Relaxed structures: amorphous SiO2/HfO2 with an oxide layer of 50% Ce and 50% Yb

Each slab has the added oxide between SiO2 below and HfO2 above. Learned potentials melted, quenched and relaxed it. DFT then relaxed only its middle, for up to 12 steps.

A slab (Ce4Hf24O110Si24Yb4), relaxed in r2SCAN:
166
Lattice="10.5 0 0 0 10.5 0 0 0 29" pbc="T T F"
O 3.78 10.468 5.012
O 1.109 0.936 5.091
O 9.047 0.356 5.302
O 6.567 9.819 5.271
O 8.426 7.992 5.429
Si 2.573 0.771 5.772
Si 8.095 9.594 5.803
Si 10.237 1.318 5.926
O 10.096 2.97 5.936
O 6.473 6.124 5.928
Si 5.128 10.182 5.936
O 3.135 2.263 6.11
O 8.878 5.301 6.175
Si 7.968 6.648 6.285
O 5.051 3.951 6.456
O 5.435 1.147 6.618
O 4.681 8.892 6.822
Si 4.541 2.48 6.907
Si 9.962 4.317 6.899
Si 5.628 5.337 7.079
O 0.673 5.413 7.178
O 2.347 10.496 7.207
O 8.275 9.634 7.416
O 10.433 0.871 7.481
O 2.32 7.533 7.597
O 4.578 6.407 7.686
Si 3.906 7.888 7.835
O 7.896 7.128 7.854
Si 0.96 6.769 8.072
O 10.276 7.886 8.059
Si 1.273 0.52 8.312
O 9.624 3.639 8.345
O 6.603 4.826 8.277
Si 8.754 8.41 8.368
O 4.354 2.448 8.513
O 1.789 1.966 8.841
Si 8.02 4.288 8.921
O 2.853 4.305 9.27
O 4.382 8.315 9.348
Si 3.09 2.694 9.477
O 1.123 6.234 9.592
O 0.999 10.089 9.58
O 8.426 8.705 9.875
Si 2.352 5.441 10.284
O 7.713 4.348 10.45
O 6.033 6.533 10.747
O 3.457 6.445 10.814
Si 4.671 7.511 10.775
O 3.482 2.202 10.915
Si 0.889 10.019 11.247
Si 6.506 5.147 11.49
Si 8.504 9.029 11.486
O 2.017 4.607 11.628
O 9.774 10.033 11.633
O 1.622 8.65 11.664
O 5.338 4.212 11.976
O 7.191 9.717 12.027
O 1.319 0.837 12.062
O 10.141 5.231 12.101
O 4.601 8.4 12.108
O 8.91 7.619 12.19
Yb 3.556 3.191 12.664
O 7.568 5.424 12.69
Si 0.982 4.766 12.908
Si 9.03 6.176 12.855
Yb 5.563 10.005 13.311
O 1.275 3.329 13.572
Ce 2.352 8.058 13.628
Ce 10.433 1.357 13.746
O 3.897 1.597 13.905
O 1.582 5.896 13.899
O 9.025 2.694 13.957
O 0.738 9.124 14.215
O 9.394 5.966 14.39
O 3.623 9.692 14.442
O 6.638 0.824 14.74
Yb 7.759 4.419 14.936
O 6.785 8.892 14.861
Si 3.187 0.666 15.041
O 1.587 0.771 15.338
O 6.783 6.223 15.266
O 9.204 10.312 15.316
Si 7.598 10.224 15.511
O 6.041 3.414 15.591
Si 6.344 7.588 15.905
O 1.811 7.699 16.031
O 4.723 7.661 16.079
Ce 0.347 5.807 16.187
Hf 0.478 9.288 16.251
O 4.012 0.948 16.428
O 9.15 4.347 16.532
Hf 5.917 1.858 16.584
O 9.819 7.661 16.594
O 7.287 0.252 17.028
O 7.144 8.135 17.195
O 2.088 5.457 17.707
O 1.87 9.772 17.744
Ce 3.388 7.608 17.78
O 7.316 2.511 18.119
O 9.644 9.606 18.155
O 2.2 2.486 18.268
O 4.744 2.458 18.268
O 9.89 2.373 18.353
O 4.653 5.756 18.366
O 7.5 5.832 18.391
O 10.005 5.849 18.351
Hf 8.641 7.523 18.393
O 4.514 9.524 18.355
Hf 3.271 0.708 18.527
Hf 8.637 0.809 18.611
Hf 8.639 4.15 18.575
Hf 3.346 4.137 18.673
O 1.9 7.553 19.497
O 7.058 0.554 19.82
Hf 0.784 2.414 19.832
Hf 6.027 5.97 19.821
O 7.148 7.89 19.808
Yb 0.7 9.409 19.76
Hf 6.01 2.441 19.89
Hf 0.79 5.95 19.878
Hf 5.778 9.358 19.897
O 1.89 0.693 19.995
O 7.126 4.114 20.079
O 1.922 4.239 20.093
O 9.852 7.593 20.224
O 4.554 0.74 20.276
O 9.804 0.735 20.301
O 4.602 4.085 20.314
O 9.87 4.146 20.264
O 4.674 7.636 20.308
O 0.499 2.413 21.94
O 5.752 2.414 21.946
O 0.502 5.909 21.938
O 5.751 5.915 21.947
O 0.501 9.411 21.94
O 5.754 9.41 21.944
O 3.226 2.416 22.142
O 8.472 2.414 22.134
O 3.225 5.917 22.14
O 8.474 5.917 22.133
O 3.224 9.418 22.142
O 8.476 9.414 22.134
Hf 4.34 0.666 22.433
Hf 9.589 0.666 22.422
Hf 4.34 4.168 22.431
Hf 9.589 4.165 22.42
Hf 4.338 7.668 22.432
Hf 9.59 7.665 22.421
Hf 1.753 2.415 23.526
Hf 7.006 2.413 23.528
Hf 1.752 5.913 23.526
Hf 7.008 5.915 23.527
Hf 1.751 9.414 23.528
Hf 7.008 9.412 23.528
O 0.46 0.665 23.895
O 5.714 0.664 23.903
O 8.155 0.664 23.949
O 0.459 4.166 23.894
O 5.713 4.168 23.903
O 8.153 4.165 23.946
O 0.459 7.665 23.895
O 5.712 7.67 23.902
O 2.9 0.666 23.957
O 2.901 4.165 23.954
O 2.898 7.665 23.955
O 8.156 7.663 23.951

A slab (Ce4Hf24O110Si24Yb4), relaxed in r2SCAN:
166
Lattice="10.5 0 0 0 10.5 0 0 0 29" pbc="T T F"
O 0.8 4.905 5.141
O 2.121 7.28 5.125
O 3.674 9.359 5.43
O 4.831 1.484 5.535
O 0.813 2.128 5.486
O 10.127 7.461 5.496
O 3.021 3.514 5.602
Si 0.868 6.426 5.709
O 6.137 9.443 5.765
Si 1.425 3.586 5.889
O 0.05 10.174 5.899
Si 4.831 10.38 6.009
Si 3.241 7.932 6.097
Si 4.372 2.923 6.29
O 5.405 4.219 6.275
O 4.287 6.705 6.281
Si 9.913 8.779 6.449
O 6.742 6.724 6.518
Si 0.687 0.964 6.636
O 8.355 8.876 6.679
Si 6.857 8.357 6.761
Si 5.452 5.758 6.888
O 1.055 6.288 7.327
O 2.126 0.716 7.379
O 1.073 3.748 7.465
O 2.691 8.242 7.614
O 4.603 10.493 7.601
O 4.023 2.496 7.833
O 10.264 1.556 7.86
O 0.096 8.623 7.912
Si 3.498 0.993 8.231
Si 1.317 7.613 8.217
O 6.269 8.581 8.247
O 5.309 5.519 8.495
Si 0.381 2.865 8.619
O 9.596 3.547 9.317
O 3.217 0.816 9.798
O 1.32 7.334 9.781
O 1.353 2.529 9.864
Si 6.21 8.675 9.858
Si 5.208 5.916 10.038
O 3.746 6.537 10.272
O 6.376 7.075 10.344
O 4.784 9.226 10.374
O 7.264 9.724 10.607
Si 9 3.097 10.745
O 8.699 1.489 10.925
Si 2.269 1.627 10.87
O 7.579 3.84 10.863
O 5.22 4.535 10.873
Si 2.39 7.045 10.937
O 6.096 1.724 11.075
Si 7.357 0.682 11.397
Si 6.162 3.354 11.445
O 2.689 8.444 11.739
O 1.391 0.639 11.843
O 3.208 2.499 11.861
O 9.935 3.688 11.926
Si 4.273 8.967 11.907
O 1.722 6.033 11.964
O 5.17 7.858 12.574
O 3.983 10.295 12.804
O 7.391 0.427 13.011
O 5.95 3.334 13.056
O 8.114 5.371 13.126
Yb 7.162 7.337 13.199
Si 9.443 4.459 13.267
Si 1.661 5.893 13.571
Ce 1.756 9.915 13.579
Ce 4.207 1.968 13.688
O 0.178 5.305 13.889
O 2.806 4.83 14.005
O 9.027 8.069 14.052
O 8.943 3.344 14.35
O 1.928 7.325 14.313
O 6.492 8.999 14.523
Si 7.017 0.006 14.573
O 6.181 6.255 14.73
O 2.633 0.904 14.8
Yb 6.915 4.349 14.758
O 5.846 0.998 15.163
O 0.733 9.406 15.512
O 4.127 3.215 15.563
Si 2.96 4.377 15.591
O 8.255 10.436 15.674
Hf 9.323 8.48 15.869
O 3.729 9.028 15.93
O 1.489 3.836 15.992
Yb 5.552 7.811 15.971
Yb 9.968 3.308 16.223
Hf 2.029 7.97 16.285
O 3.556 5.721 16.358
O 7.974 4.526 16.61
O 0.238 7.051 16.668
O 7.747 7.521 16.735
Ce 4.006 0.502 17.129
O 9.652 1.627 17.65
O 5.773 9.586 17.779
O 2.067 9.565 17.9
Ce 7.591 0.386 18.023
Hf 7.422 5.926 18.006
O 5.529 7.006 17.955
O 10.07 4.179 18.068
O 2.439 7.088 18.096
O 9.504 9.465 18.092
O 5.768 4.558 18.189
O 2.415 1.615 18.297
O 5.441 1.698 18.279
O 2.293 4.584 18.37
Hf 0.634 5.897 18.413
Hf 0.625 0.436 18.503
Hf 4.034 5.651 18.468
O 9.229 6.438 18.694
O 7.721 1.979 19.499
Hf 6.013 3.185 19.581
Hf 9.39 3.162 19.607
Hf 5.684 8.378 19.587
Hf 2.151 3.146 19.674
Hf 9.188 8.167 19.7
Hf 2.384 8.425 19.684
O 7.32 7.246 19.779
O 0.479 1.919 19.903
O 0.644 7.308 19.873
O 4.093 4.063 20.049
O 7.664 4.428 19.992
O 4.053 7.076 19.968
O 7.545 9.72 19.991
O 4.047 9.68 20.074
O 0.679 9.79 20.138
O 0.592 4.48 20.2
O 2.338 3.274 21.739
O 5.836 3.276 21.741
O 9.337 3.27 21.743
O 2.338 8.522 21.755
O 5.836 8.523 21.755
O 9.337 8.519 21.753
O 2.338 0.548 21.942
O 5.841 0.548 21.945
O 9.338 0.543 21.947
O 2.337 5.8 21.94
O 5.843 5.8 21.945
O 9.34 5.798 21.941
Hf 0.588 4.685 22.225
Hf 4.089 4.688 22.225
Hf 7.59 4.686 22.228
Hf 0.59 9.934 22.238
Hf 4.088 9.935 22.238
Hf 7.587 9.933 22.24
Hf 2.339 2.024 23.324
Hf 5.839 2.024 23.326
Hf 9.339 2.019 23.327
Hf 2.339 7.267 23.334
Hf 5.84 7.269 23.336
Hf 9.34 7.266 23.334
O 0.591 3.314 23.696
O 4.085 3.316 23.696
O 7.584 3.313 23.698
O 0.589 8.561 23.71
O 4.087 8.561 23.71
O 7.584 8.56 23.712
O 0.589 0.876 23.757
O 4.089 0.877 23.755
O 7.589 0.874 23.76
O 0.588 6.12 23.756
O 4.088 6.121 23.754
O 7.594 6.12 23.758

A slab (Ce4Hf24O110Si24Yb4), relaxed in r2SCAN:
166
Lattice="10.5 0 0 0 10.5 0 0 0 29" pbc="T T F"
O 8.537 1.519 5.088
O 7.627 9.33 5.125
O 7.318 6.586 5.19
O 9.685 7.836 5.32
O 0.241 3.421 5.431
O 8.149 4.062 5.363
O 1.026 5.926 5.594
Si 9.214 2.897 5.747
O 5.529 4.662 5.735
Si 7.677 0.293 5.819
Si 8.112 7.9 5.755
Si 7.079 5.138 5.925
O 2.837 4.144 5.982
Si 1.261 4.443 6.232
Si 0.442 7.311 6.173
O 6.146 0.677 6.252
O 1.574 8.473 6.439
Si 4.309 4.074 6.661
O 4.557 2.524 6.973
O 8.451 0.153 7.237
O 9.367 2.627 7.345
O 7.882 7.853 7.376
O 7.405 5.312 7.516
Si 5.653 1.527 7.572
O 10.353 6.924 7.624
O 3.285 7.091 7.737
Si 2.449 8.462 7.822
O 0.984 4.418 7.852
Si 8.473 1.536 8.105
O 4.376 4.827 8.095
O 7.002 2.208 8.175
O 3.362 9.729 8.17
Si 7.291 6.694 8.365
O 5.745 7.101 8.513
Si 4.351 6.326 8.671
O 5.198 0.713 8.871
O 1.523 8.315 9.125
Si 0.139 7.485 9.177
Si 3.8 0.158 9.401
Si 0.358 4.455 9.355
O 8.976 0.952 9.515
O 9.262 4.128 9.537
O 2.847 1.41 9.723
O 8.066 6.457 9.751
O 9.738 8.741 9.844
O 0.449 6.03 9.901
O 1.09 3.277 10.243
O 3.921 6.313 10.233
Si 9.695 10.305 10.423
Si 8.343 5.035 10.528
O 0.649 0.518 10.674
Si 1.636 1.812 10.725
O 4.014 9.76 10.713
O 6.9 4.363 10.889
O 5.848 7.807 11.371
Si 4.623 6.684 11.641
O 9.102 5.241 11.913
Si 4.833 9.022 11.871
O 8.916 10.361 11.856
O 5.625 2.523 12.185
O 2.169 1.897 12.255
Si 6.11 4.098 12.29
O 4.951 5.285 12.383
O 3.828 7.852 12.537
O 5.521 10.216 12.725
Si 5.516 1.277 13.238
O 6.91 4.29 13.681
Si 2.54 1.874 13.835
Ce 9.017 0.534 13.853
Ce 9.28 4.741 13.95
O 4.126 1.524 14.012
O 9.78 2.452 14.133
O 10.112 9.021 14.142
O 0.253 6.09 14.164
O 6.772 1.349 14.289
O 2.164 3.221 14.613
O 8.111 6.784 14.581
O 1.696 0.71 14.683
Si 8.988 8.11 14.903
O 7.79 9.259 15.06
Ce 6.312 5.899 15.783
Yb 0.706 2.395 15.892
Yb 1.003 9.558 15.922
O 5.235 7.92 15.969
Yb 6.275 2.609 16.08
O 7.682 4.299 16.115
Yb 1.058 6.164 16.064
O 2.34 7.873 16.082
O 9.856 0.617 16.179
O 4.936 4.303 16.186
O 10.395 4.339 16.158
O 9.848 7.819 16.281
Hf 6.254 9.561 16.342
O 5.208 0.702 16.442
Hf 3.646 7.788 17.572
O 7.823 2.205 17.711
O 2.618 5.802 17.668
O 2.597 9.887 17.66
O 2.721 2.51 17.8
O 7.788 6.364 17.79
O 7.77 9.513 17.775
Ce 9.095 4.319 17.916
O 0.002 2.398 18.041
O 5.105 6.173 17.988
O 5.26 2.606 18.116
O 0.023 6.196 18.081
O 5.108 9.344 18.118
O 10.492 9.506 18.103
Hf 9.251 0.739 18.226
Hf 3.979 0.845 18.218
Hf 4.021 4.316 18.196
Hf 9.251 7.812 18.365
O 2.519 7.816 19.308
Hf 6.685 2.442 19.531
Hf 1.411 2.56 19.526
O 7.65 4.27 19.524
Hf 1.42 5.997 19.535
Hf 6.504 6.156 19.507
Hf 1.447 9.594 19.53
Hf 6.56 9.459 19.588
O 7.803 0.711 19.731
O 2.568 4.277 19.684
O 2.568 0.82 19.766
O 7.832 7.852 19.802
O 5.257 0.774 19.901
O 0.071 4.298 19.943
O 5.204 4.411 19.926
O 0.022 0.77 19.954
O 0.055 7.806 20.013
O 5.336 7.779 20.066
O 1.186 2.546 21.634
O 6.434 2.55 21.614
O 1.185 6.05 21.637
O 6.432 6.054 21.616
O 1.186 9.552 21.636
O 6.431 9.561 21.612
O 9.159 2.547 21.822
O 3.904 2.553 21.818
O 3.902 6.054 21.814
O 9.159 6.051 21.824
O 9.158 9.55 21.82
O 3.902 9.554 21.816
Hf 5.021 0.804 22.096
Hf 10.276 0.799 22.116
Hf 5.02 4.304 22.097
Hf 10.274 4.299 22.119
Hf 5.019 7.805 22.095
Hf 10.275 7.802 22.119
Hf 2.441 2.55 23.216
Hf 7.682 2.548 23.203
Hf 2.441 6.051 23.217
Hf 7.682 6.052 23.203
Hf 2.441 9.551 23.217
Hf 7.682 9.552 23.201
O 1.145 0.803 23.593
O 3.59 0.8 23.634
O 6.389 0.808 23.573
O 8.831 0.798 23.635
O 1.144 4.301 23.593
O 3.588 4.303 23.631
O 6.388 4.306 23.57
O 8.828 4.298 23.634
O 1.145 7.803 23.594
O 3.589 7.801 23.633
O 6.389 7.811 23.566
O 8.829 7.802 23.636

A slab (Ce4Hf24O110Si24Yb4), relaxed in r2SCAN:
166
Lattice="10.5 0 0 0 10.5 0 0 0 29" pbc="T T F"
O 0.289 7.352 5.081
O 8.168 8.371 5.08
O 7.539 0.433 5.239
O 5.524 9.154 5.211
O 8.546 5.795 5.289
O 2.95 8.216 5.286
O 7.878 3.098 5.615
Si 9.219 7.242 5.614
Si 7.068 9.426 5.681
O 3.415 0.221 5.941
Si 4.06 9.236 5.94
O 9.895 1.526 6.008
O 10.325 4.081 5.986
Si 1.636 7.568 6.007
Si 8.265 1.59 6.116
O 1.94 2.366 6.135
Si 8.732 4.411 6.107
Si 0.412 2.685 6.551
O 2.099 6.208 6.78
Si 2.875 1.327 6.985
O 9.375 7.399 7.231
O 1.203 8.597 7.197
O 7.112 9.356 7.313
O 4.313 8.902 7.492
O 4.19 2.051 7.631
O 7.849 1.303 7.695
O 8.316 4.594 7.651
O 9.588 9.929 7.945
Si 10.303 8.498 7.995
O 1.874 0.763 8.175
O 0.317 2.795 8.18
O 5.764 4.244 8.18
O 3.12 4.274 8.205
Si 2.657 5.803 8.255
Si 8.041 10.284 8.281
Si 4.426 3.384 8.534
Si 4.761 7.974 8.644
O 3.954 6.67 8.711
Si 7.233 4.53 8.827
Si 1.017 1.757 9.254
O 1.476 6.038 9.283
O 0.069 8.194 9.53
O 7.4 5.985 9.558
O 5.799 8.265 9.707
O 7.648 10.02 9.821
O 4.721 2.882 10.026
O 7.616 3.447 9.95
O 2.063 2.609 10.138
O 10.487 1.103 10.355
Si 0.701 6.954 10.394
O 9.841 6.187 10.844
Si 6.856 8.974 10.779
Si 8.239 6.263 10.936
O 7.763 7.774 11.368
Si 4.848 3.468 11.547
O 4.745 5.073 11.487
O 1.721 7.475 11.492
Si 7.704 3.475 11.587
Si 2.101 3.151 11.693
O 1.895 4.731 11.787
O 5.851 9.659 11.785
Si 10.175 1.481 11.988
O 8.881 2.489 11.989
O 7.879 5.079 12.001
O 6.275 2.963 12.169
O 3.58 2.809 12.336
O 0.974 2.326 12.466
Ce 3.233 6.241 12.583
O 9.965 0.356 13.094
Si 5.247 9.254 13.276
O 4.983 7.635 13.368
O 3.925 10.023 13.694
O 9.915 4.662 14.239
O 6.522 9.744 14.191
O 3.455 5.246 14.395
O 6.591 4.746 14.668
Yb 8.397 5.996 14.71
Yb 10.151 0.557 15.202
O 9.995 7.424 15.337
O 1.093 2.208 15.46
O 7.01 7.575 15.55
O 4.535 1.872 15.642
O 8.748 2.185 15.577
Yb 2.997 3.432 15.716
Ce 4.885 6.571 15.743
Si 6.872 9.184 15.67
Yb 3.533 10.372 15.693
Ce 6.582 3.064 15.816
Hf 10.2 3.661 15.822
O 3.281 7.825 15.864
O 1.395 9.985 16.225
O 8.189 9.941 16.251
O 4.799 4.434 16.49
O 1.382 4.782 16.467
O 8.488 4.817 16.495
O 5.474 9.475 16.556
Ce 0.884 7.282 16.701
O 6.075 6.241 17.994
O 3.35 0.375 18.122
O 10.144 0.94 18.068
O 3.079 3.268 18.079
O 10.087 8.903 18.116
O 6.711 0.915 18.191
O 10.198 3.499 18.154
O 6.722 3.639 18.205
O 3.184 5.89 18.167
O 10.339 5.997 18.216
Hf 1.253 10.099 18.252
Hf 8.543 10.122 18.295
Hf 4.843 4.593 18.506
Hf 8.625 4.811 18.509
Hf 1.434 4.626 18.591
O 2.042 8.333 18.637
Hf 5.232 10 18.588
O 7.086 8.889 18.905
O 4.705 8.388 19.615
Hf 3.168 1.932 19.684
Hf 6.472 7.161 19.712
Hf 10.161 2.105 19.758
Hf 6.734 2.188 19.761
Hf 3.089 7.115 19.763
O 4.874 3.114 19.91
O 1.445 3.092 19.979
O 8.479 3.259 19.962
O 8.079 5.988 20.04
O 1.426 0.59 20.077
O 8.472 0.67 20.131
O 4.954 0.664 20.199
O 1.617 5.797 20.224
O 4.854 5.858 20.218
O 3.145 1.825 21.844
O 6.641 1.822 21.842
O 10.145 1.82 21.842
O 3.137 7.074 21.838
O 6.644 7.071 21.84
O 10.147 7.071 21.84
O 3.143 4.547 22.033
O 6.645 4.546 22.034
O 10.144 4.542 22.029
O 3.144 9.799 22.035
O 6.644 9.795 22.032
O 10.144 9.795 22.031
Hf 1.395 0.415 22.325
Hf 4.895 0.416 22.326
Hf 8.395 0.413 22.324
Hf 1.393 5.665 22.322
Hf 4.894 5.663 22.321
Hf 8.396 5.662 22.322
Hf 3.143 3.08 23.426
Hf 6.644 3.078 23.425
Hf 10.144 3.078 23.424
Hf 3.142 8.328 23.422
Hf 6.643 8.328 23.422
Hf 10.144 8.327 23.423
O 1.394 1.788 23.797
O 4.895 1.788 23.799
O 8.393 1.786 23.794
O 1.393 7.036 23.796
O 4.89 7.038 23.789
O 8.396 7.037 23.792
O 1.392 4.229 23.851
O 4.893 4.23 23.851
O 8.395 4.229 23.852
O 1.393 9.479 23.852
O 4.894 9.478 23.852
O 8.393 9.477 23.851

A slab (Ce4Hf24O110Si24Yb4), relaxed in r2SCAN:
166
Lattice="10.5 0 0 0 10.5 0 0 0 29" pbc="T T F"
O 8.62 4.161 5.029
O 5.714 4.137 5.221
O 0.747 5.16 5.186
O 2.702 7.331 5.314
O 5.277 7.773 5.5
O 3.892 2.138 5.649
O 7.341 6.293 5.638
Si 7.195 4.681 5.699
Si 10.064 4.243 5.848
O 3.81 9.864 5.826
O 3.202 4.806 5.937
Si 2.022 5.938 5.903
Si 4.367 3.67 6.071
Si 3.845 8.242 6.068
O 0.061 2.708 6.197
O 7.486 8.92 6.286
Si 6.628 7.547 6.354
O 9.301 0.423 6.467
Si 3.911 0.792 6.607
Si 8.727 9.537 7.118
O 7.202 4.192 7.237
O 9.757 8.275 7.2
Si 9.943 1.676 7.322
O 9.688 4.899 7.299
O 1.394 6.51 7.286
O 2.667 0.768 7.617
O 5.21 1.019 7.602
O 4.679 3.568 7.661
O 3.847 7.892 7.672
O 6.277 7.185 7.921
Si 0.535 7.675 8.006
Si 8.517 4.153 8.157
O 8.979 2.593 8.273
O 1.433 8.998 8.25
O 0.371 0.977 8.453
Si 5.148 2.332 8.589
O 8.257 10.079 8.568
Si 1.675 0.043 8.654
Si 4.896 7.31 8.779
O 10.451 6.992 9.374
O 5.547 8.811 9.45
O 3.805 2.305 9.521
O 6.362 2.251 9.648
O 8.59 4.959 9.556
Si 7.115 9.372 9.615
O 4.515 6.304 9.967
O 2.357 0.156 10.121
O 7.913 8.086 10.168
Si 9.821 5.8 10.309
Si 3.291 1.365 10.731
O 7.11 10.498 10.79
O 0.509 4.888 10.855
Si 6.224 1.302 10.993
O 4.718 0.841 11.359
O 5.712 4.432 11.463
Si 5.074 5.92 11.476
Si 7.801 7.464 11.642
O 9.019 6.387 11.653
O 2.46 2.181 11.798
O 6.302 6.863 11.896
O 6.847 2.171 12.242
Yb 1.145 3.598 12.293
O 9.782 2.651 12.353
O 3.836 5.926 12.555
Si 6.262 3.641 12.773
O 7.988 8.576 12.776
O 9.819 0.03 13.599
O 7.55 4.222 13.598
O 2.01 9.974 13.717
O 5.063 3.373 13.773
O 4.613 8.646 13.84
Ce 8.775 2.124 13.88
Si 3.089 5.873 14.006
O 1.974 4.67 14.12
O 2.274 7.355 14.125
Si 3.101 8.86 14.199
Si 0.72 0.257 14.388
O 0.952 1.856 14.534
Hf 8.497 9.082 14.543
O 9.832 7.644 14.861
O 9.748 3.659 15.152
Ce 8.645 5.707 15.229
O 4.052 5.832 15.332
O 7.268 7.688 15.326
O 7.582 0.236 15.368
Hf 1.23 3.519 15.844
Yb 5.075 3.686 15.786
Yb 5.254 7.834 15.804
O 3.118 9.017 15.849
O 0.364 10.062 15.847
O 3.14 2.768 15.96
Yb 1.093 7.877 16.008
O 6.812 5.109 16.199
O 0.299 5.663 16.224
O 5.378 1.581 16.64
Ce 3.342 0.789 16.977
Hf 7.018 0.374 17.313
O 1.189 1.907 17.331
O 8.802 1.509 17.505
O 5.531 9.436 17.479
O 8.714 9.521 17.744
O 1.77 4.356 17.802
O 5.114 6.846 17.79
O 8.673 6.786 17.768
O 1.839 6.963 17.839
O 5.032 4.306 17.946
O 8.746 4.401 17.935
O 1.703 9.721 17.947
Hf 10.424 0.25 17.977
Hf 6.95 5.584 18.199
Hf 10.413 5.65 18.247
Hf 3.447 5.703 18.344
O 6.605 1.709 18.953
O 3.441 1.875 18.952
Ce 8.648 2.737 19.284
Hf 1.658 2.916 19.297
Hf 8.647 8.256 19.332
Hf 5.254 8.402 19.341
Hf 5.125 2.941 19.416
Hf 1.808 8.36 19.425
O 0.086 1.652 19.529
O 6.913 7.078 19.562
O 10.47 7.146 19.552
O 3.495 7.059 19.736
O 0.092 4.294 19.8
O 6.828 4.274 19.808
O 3.548 9.547 19.839
O 6.95 9.565 19.834
O 10.396 9.601 19.782
O 3.369 4.308 19.867
O 1.696 3.161 21.479
O 5.195 3.167 21.476
O 8.703 3.161 21.478
O 1.7 8.41 21.486
O 5.199 8.415 21.484
O 8.708 8.41 21.487
O 1.695 0.438 21.681
O 5.197 0.44 21.676
O 8.7 0.437 21.68
O 1.698 5.689 21.679
O 5.199 5.693 21.671
O 8.7 5.69 21.676
Hf 3.449 4.579 21.96
Hf 6.948 4.58 21.959
Hf 10.449 4.576 21.964
Hf 3.446 9.827 21.969
Hf 6.947 9.828 21.968
Hf 10.449 9.825 21.973
Hf 1.696 1.916 23.066
Hf 5.196 1.916 23.06
Hf 8.697 1.914 23.064
Hf 1.699 7.162 23.071
Hf 5.201 7.163 23.066
Hf 8.702 7.16 23.07
O 3.446 3.211 23.435
O 6.945 3.21 23.43
O 10.447 3.21 23.44
O 3.448 8.459 23.442
O 6.95 8.459 23.44
O 10.452 8.457 23.449
O 3.447 0.77 23.491
O 6.945 0.77 23.489
O 10.446 0.768 23.494
O 3.453 6.016 23.488
O 6.949 6.017 23.487
O 10.448 6.015 23.492
